Relaxed structures: Y3InO

In Y3InO, a fraction x of the In atoms was replaced by Bi. Every composition used one cell of 10 atoms with 2 of these sites, and the atoms and the lattice relaxed.

Y3InO (Pm-3m), relaxed in AM05 (VASP):
{"group": "Pm-3m", "cell": {"a": 4.723}, "sites": [["In", "1a", 0, 0, 0], ["O", "1b", 0.5, 0.5, 0.5], ["Y", "3c", 0, 0.5, 0.5]]}

Y3InO (Pm-3m), relaxed in MS-B86bl (VASP):
{"group": "Pm-3m", "cell": {"a": 4.788}, "sites": [["In", "1a", 0, 0, 0], ["O", "1b", 0.5, 0.5, 0.5], ["Y", "3c", 0, 0.5, 0.5]]}

Y3InO (Pm-3m), relaxed in TPSS (VASP):
{"group": "Pm-3m", "cell": {"a": 4.759}, "sites": [["In", "1a", 0, 0, 0], ["O", "1b", 0.5, 0.5, 0.5], ["Y", "3c", 0, 0.5, 0.5]]}

Y3InO (Pm-3m), relaxed in HSE12s (our DFT code):
{"group": "Pm-3m", "cell": {"a": 4.764}, "sites": [["In", "1a", 0, 0, 0], ["O", "1b", 0.5, 0.5, 0.5], ["Y", "3c", 0, 0.5, 0.5]]}

Y6InBiO2 (Fm-3m), relaxed in PBEsol (our DFT code):
{"group": "Fm-3m", "cell": {"a": 9.473}, "sites": [["Bi", "4a", 0, 0, 0], ["In", "4b", 0, 0, 0.5], ["O", "8c", 0.25, 0.25, 0.25], ["Y", "24d", 0, 0.25, 0.25]]}

Y6InBiO2 (Fm-3m), relaxed in AM05 (VASP):
{"group": "Fm-3m", "cell": {"a": 9.479}, "sites": [["Bi", "4a", 0, 0, 0], ["In", "4b", 0, 0, 0.5], ["O", "8c", 0.25, 0.25, 0.25], ["Y", "24d", 0, 0.25, 0.25]]}

Y6InBiO2 (Fm-3m), relaxed in MS-B86bl (VASP):
{"group": "Fm-3m", "cell": {"a": 9.611}, "sites": [["Bi", "4a", 0, 0, 0], ["In", "4b", 0, 0, 0.5], ["O", "8c", 0.25, 0.25, 0.25], ["Y", "24d", 0, 0.25, 0.25]]}

Y6InBiO2 (Fm-3m), relaxed in TPSS (VASP):
{"group": "Fm-3m", "cell": {"a": 9.557}, "sites": [["Bi", "4a", 0, 0, 0], ["In", "4b", 0, 0, 0.5], ["O", "8c", 0.25, 0.25, 0.25], ["Y", "24d", 0, 0.25, 0.25]]}

Y6InBiO2 (Fm-3m), relaxed in HSE06 (our DFT code):
{"group": "Fm-3m", "cell": {"a": 9.555}, "sites": [["Bi", "4a", 0, 0, 0], ["In", "4b", 0, 0, 0.5], ["O", "8c", 0.25, 0.25, 0.25], ["Y", "24d", 0, 0.25, 0.25]]}

Y6InBiO2 (Fm-3m), relaxed in HSE12s (our DFT code):
{"group": "Fm-3m", "cell": {"a": 9.554}, "sites": [["Bi", "4a", 0, 0, 0], ["In", "4b", 0, 0, 0.5], ["O", "8c", 0.25, 0.25, 0.25], ["Y", "24d", 0, 0.25, 0.25]]}

Y6InBiO2 (Fm-3m), relaxed in LDA (CP2K):
{"group": "Fm-3m", "cell": {"a": 9.358}, "sites": [["Bi", "4a", 0, 0, 0], ["In", "4b", 0, 0, 0.5], ["O", "8c", 0.25, 0.25, 0.25], ["Y", "24d", 0, 0.25, 0.25]]}

Y3BiO (Pm-3m), relaxed in r2SCAN (our DFT code):
{"group": "Pm-3m", "cell": {"a": 4.8}, "sites": [["Bi", "1a", 0, 0, 0], ["O", "1b", 0.5, 0.5, 0.5], ["Y", "3c", 0, 0.5, 0.5]]}

Y3BiO (Pm-3m), relaxed in PBEsol (our DFT code):
{"group": "Pm-3m", "cell": {"a": 4.751}, "sites": [["Bi", "1a", 0, 0, 0], ["O", "1b", 0.5, 0.5, 0.5], ["Y", "3c", 0, 0.5, 0.5]]}

Y3BiO (Pm-3m), relaxed in AM05 (VASP):
{"group": "Pm-3m", "cell": {"a": 4.754}, "sites": [["Bi", "1a", 0, 0, 0], ["O", "1b", 0.5, 0.5, 0.5], ["Y", "3c", 0, 0.5, 0.5]]}

Y3BiO (Pm-3m), relaxed in MS-B86bl (VASP):
{"group": "Pm-3m", "cell": {"a": 4.821}, "sites": [["Bi", "1a", 0, 0, 0], ["O", "1b", 0.5, 0.5, 0.5], ["Y", "3c", 0, 0.5, 0.5]]}

Y3BiO (Pm-3m), relaxed in TPSS (VASP):
{"group": "Pm-3m", "cell": {"a": 4.795}, "sites": [["Bi", "1a", 0, 0, 0], ["O", "1b", 0.5, 0.5, 0.5], ["Y", "3c", 0, 0.5, 0.5]]}

Y3BiO (Pm-3m), relaxed in HSE06 (our DFT code):
{"group": "Pm-3m", "cell": {"a": 4.789}, "sites": [["Bi", "1a", 0, 0, 0], ["O", "1b", 0.5, 0.5, 0.5], ["Y", "3c", 0, 0.5, 0.5]]}

Y3BiO (Pm-3m), relaxed in HSE12s (our DFT code):
{"group": "Pm-3m", "cell": {"a": 4.788}, "sites": [["Bi", "1a", 0, 0, 0], ["O", "1b", 0.5, 0.5, 0.5], ["Y", "3c", 0, 0.5, 0.5]]}

Y3BiO (Pm-3m), relaxed in LDA (CP2K):
{"group": "Pm-3m", "cell": {"a": 4.698}, "sites": [["Bi", "1a", 0, 0, 0], ["O", "1b", 0.5, 0.5, 0.5], ["Y", "3c", 0, 0.5, 0.5]]}
